Relaxed structures: Pm-3m NiAl(110) on Fd-3m Lu2Ti2O7(110)

6 cells of NiAl(110) on 1 of Lu2Ti2O7(110), with [1-12] along [1-10]; the film is strained by +0.4% and +0.4% in the plane and +0.0% along its normal. The learned potential PET-MAD placed the film on the substrate, for up to three pairs of terminations. DFT then relaxed up to 6 Å on each side of the interface, with the rest of the substrate held and the rest of the film rigid, and the same atoms of each slab alone.

The interface (36 Al, 24 Lu, 36 Ni, 84 O and 24 Ti atoms), relaxed in r2SCAN+rVV10:
204
Lattice="7.0265 0 0 0 9.937 0 0 0 48" pbc="T T F"
O 1.916 7.409 7.203
O 5.103 7.409 7.199
Ti 3.511 8.386 7.496
Lu 7.025 8.839 7.532
O 2.132 9.895 7.672
O 4.899 9.895 7.675
O 0.001 0.979 8.637
O 3.514 1.992 9.008
O 7.024 4.833 9.018
Ti 1.836 1.094 9.117
Ti 5.19 1.095 9.115
O 3.51 5.107 9.137
Lu 1.76 6.287 9.176
Lu 5.262 6.286 9.176
O 7.024 7.701 9.239
O 3.513 7.898 9.22
O 1.466 2.564 10.444
O 5.559 2.562 10.45
Lu 3.515 3.628 10.603
Ti 0 3.838 10.577
O 1.921 9.927 10.565
O 5.104 9.928 10.565
Ti 3.514 8.68 11.045
Lu 0.001 8.559 11.15
O 1.419 5.017 11.21
O 5.603 5.015 11.207
O 2.077 7.5 11.279
O 4.949 7.501 11.282
Lu 1.696 1.398 12.649
Lu 5.332 1.404 12.646
O 3.513 2.57 12.594
O 0 2.934 12.64
O 3.51 9.61 12.632
O 7.024 0.06 12.718
O 3.515 5.457 12.722
Ti 1.768 6.138 12.693
Ti 5.266 6.137 12.693
O 0.001 7.045 12.714
O 1.467 4.968 14.151
O 5.559 4.968 14.151
O 2.046 7.453 14.151
O 4.981 7.453 14.151
Ti 0 3.726 14.44
Lu 3.513 3.726 14.44
Lu 0 8.695 14.44
Ti 3.513 8.695 14.44
O 2.046 0 14.729
O 4.981 0 14.729
O 1.467 2.484 14.729
O 5.559 2.484 14.729
O 0 0.409 16.197
Ti 1.757 1.242 16.197
Ti 5.27 1.242 16.197
O 3.513 2.075 16.197
O 0 4.559 16.197
O 3.513 4.968 16.197
Lu 1.757 6.211 16.197
Lu 5.27 6.211 16.197
O 0 7.453 16.197
O 3.513 7.862 16.197
O 2.046 0 17.664
O 4.981 0 17.664
O 1.467 2.484 17.664
O 5.559 2.484 17.664
Ti 0 3.726 17.953
Lu 3.513 3.726 17.953
Lu 0 8.695 17.953
Ti 3.513 8.695 17.953
O 1.467 4.968 18.243
O 5.559 4.968 18.243
O 2.046 7.453 18.243
O 4.981 7.453 18.243
O 0 0 19.71
Lu 1.757 1.242 19.71
Lu 5.27 1.242 19.71
O 3.513 2.484 19.71
O 0 2.893 19.71
O 3.513 5.378 19.71
Ti 1.757 6.211 19.71
Ti 5.27 6.211 19.71
O 0 7.044 19.71
O 3.513 9.528 19.71
O 1.467 4.968 21.177
O 5.559 4.968 21.177
O 2.046 7.453 21.177
O 4.981 7.453 21.177
Ti 0 3.726 21.467
Lu 3.513 3.726 21.467
Lu 0 8.695 21.467
Ti 3.513 8.695 21.467
O 2.046 0 21.756
O 4.981 0 21.756
O 1.467 2.484 21.756
O 5.559 2.484 21.756
Lu 5.235 6.3 23.142
O 0.002 0.439 23.197
Ti 1.744 1.186 23.196
Ti 5.278 1.186 23.196
O 3.51 2.091 23.183
O 3.526 5.005 23.17
Lu 1.84 6.363 23.237
O 7.02 7.492 23.244
O 3.533 7.864 23.233
O 6.967 4.593 23.267
O 2.148 0.068 24.644
O 5.577 2.511 24.609
O 4.962 0.014 24.676
O 1.461 2.51 24.691
Lu 3.524 3.581 24.765
Ti 7.025 3.675 24.921
O 1.621 4.992 25.2
Lu 6.969 8.621 25.168
O 5.396 4.941 25.345
O 1.985 7.561 25.317
Ti 3.51 8.829 25.269
O 4.975 7.516 25.402
O 0.053 0.161 26.583
Ti 1.655 6.147 26.615
Lu 1.783 1.308 26.668
Lu 5.317 1.298 26.662
O 3.574 2.738 26.697
O 6.908 2.957 26.691
Ti 5.314 6.129 26.69
O 6.995 6.98 26.796
O 3.508 9.803 26.829
O 3.467 5.999 27.166
O 1.288 4.864 27.934
Lu 3.239 4.1 28.291
O 5.581 4.97 28.321
Ti 6.991 3.481 28.517
O 1.629 2.394 28.643
O 5.858 1.792 28.74
Al 6.028 0.718 30.245
Al 5.858 5.608 30.19
Al 1.51 2.217 30.496
Al 1.276 7.237 30.625
Al 3.637 8.912 30.608
Ni 5.992 8.108 30.733
Ni 1.236 4.765 30.819
Ni 3.61 6.406 30.821
Ni 1.25 9.682 30.803
Ni 3.745 1.45 30.919
Ni 6.165 3.229 30.892
Al 3.703 3.943 31.036
Ni 0.151 1.448 32.593
Al 2.483 0.592 32.705
Ni 0.125 6.423 32.72
Al 4.835 7.284 32.673
Ni 2.477 8.061 32.722
Al 0.133 8.893 32.702
Ni 4.873 9.77 32.664
Al 4.879 2.3 32.778
Ni 2.44 3.049 32.814
Al 0.192 3.96 32.802
Ni 4.931 4.848 32.812
Al 2.479 5.595 32.758
Al 6.016 0.635 34.718
Ni 3.659 1.458 34.732
Al 3.675 3.95 34.746
Ni 3.675 6.449 34.726
Al 1.322 7.248 34.738
Ni 6.01 8.099 34.718
Al 3.677 8.922 34.72
Ni 1.318 9.714 34.714
Al 1.3 2.248 34.755
Ni 6.008 3.128 34.767
Ni 1.343 4.759 34.775
Al 6.029 5.626 34.781
Al 2.5 0.63 36.767
Ni 0.158 1.458 36.776
Al 4.842 2.286 36.767
Ni 2.5 3.114 36.776
Al 0.158 3.942 36.767
Ni 4.842 4.771 36.776
Al 2.5 5.598 36.767
Ni 0.158 6.427 36.776
Al 4.842 7.254 36.767
Ni 2.5 8.083 36.776
Al 0.158 8.911 36.767
Ni 4.842 9.739 36.776
Ni 3.671 1.458 38.739
Ni 6.014 3.114 38.739
Ni 1.329 4.771 38.739
Ni 3.671 6.427 38.739
Ni 6.014 8.083 38.739
Ni 1.329 9.739 38.739
Al 6.013 0.63 38.795
Al 1.329 2.286 38.795
Al 3.671 3.942 38.795
Al 6.013 5.599 38.795
Al 1.329 7.255 38.795
Al 3.671 8.911 38.795
Ni 0.159 1.459 40.713
Ni 2.502 3.115 40.713
Ni 4.844 4.771 40.713
Ni 0.159 6.427 40.713
Ni 2.502 8.083 40.713
Ni 4.844 9.739 40.713
Al 2.502 0.632 40.846
Al 4.844 2.288 40.846
Al 0.16 3.944 40.846
Al 2.502 5.6 40.846
Al 4.844 7.256 40.846
Al 0.16 8.912 40.846

The strained slab of Pm-3m NiAl(110) alone (36 Al and 36 Ni atoms), relaxed in r2SCAN+rVV10:
72
Lattice="7.0265 0 0 0 9.937 0 0 0 24" pbc="T T F"
Al 5.966 0.601 6.882
Al 1.281 2.257 6.882
Al 3.623 3.913 6.882
Al 5.966 5.569 6.882
Al 1.281 7.225 6.882
Al 3.623 8.881 6.882
Ni 3.623 1.429 7.051
Ni 5.966 3.085 7.051
Ni 1.281 4.741 7.051
Ni 3.623 6.397 7.051
Ni 5.966 8.053 7.051
Ni 1.281 9.71 7.051
Al 2.452 0.6 8.955
Ni 0.11 1.429 8.988
Al 4.794 2.257 8.955
Ni 2.452 3.085 8.988
Al 0.11 3.913 8.955
Ni 4.794 4.741 8.988
Al 2.452 5.569 8.955
Ni 0.11 6.397 8.988
Al 4.794 7.225 8.955
Ni 2.452 8.053 8.988
Al 0.11 8.881 8.955
Ni 4.794 9.709 8.988
Al 5.965 0.6 10.985
Ni 3.623 1.428 10.97
Al 1.281 2.256 10.985
Ni 5.965 3.085 10.97
Al 3.623 3.913 10.985
Ni 1.281 4.741 10.97
Al 5.965 5.569 10.985
Ni 3.623 6.397 10.97
Al 1.281 7.225 10.985
Ni 5.965 8.053 10.97
Al 3.623 8.881 10.985
Ni 1.281 9.709 10.97
Al 2.451 0.6 13.001
Ni 0.109 1.429 13.01
Al 4.793 2.256 13.001
Ni 2.451 3.085 13.01
Al 0.109 3.912 13.001
Ni 4.794 4.741 13.01
Al 2.451 5.569 13.001
Ni 0.109 6.397 13.01
Al 4.793 7.225 13.001
Ni 2.451 8.053 13.01
Al 0.109 8.881 13.001
Ni 4.794 9.709 13.01
Al 5.965 0.601 15.029
Ni 3.623 1.429 14.973
Al 1.28 2.257 15.029
Ni 5.965 3.085 14.973
Al 3.622 3.913 15.029
Ni 1.28 4.741 14.973
Al 5.965 5.569 15.029
Ni 3.623 6.397 14.973
Al 1.28 7.225 15.029
Ni 5.965 8.053 14.973
Al 3.622 8.881 15.029
Ni 1.28 9.709 14.973
Ni 0.111 1.429 16.947
Ni 2.453 3.085 16.947
Ni 4.795 4.741 16.947
Ni 0.111 6.397 16.947
Ni 2.453 8.054 16.947
Ni 4.795 9.71 16.947
Al 2.453 0.602 17.08
Al 4.795 2.258 17.08
Al 0.111 3.914 17.08
Al 2.453 5.571 17.08
Al 4.795 7.227 17.08
Al 0.111 8.883 17.08
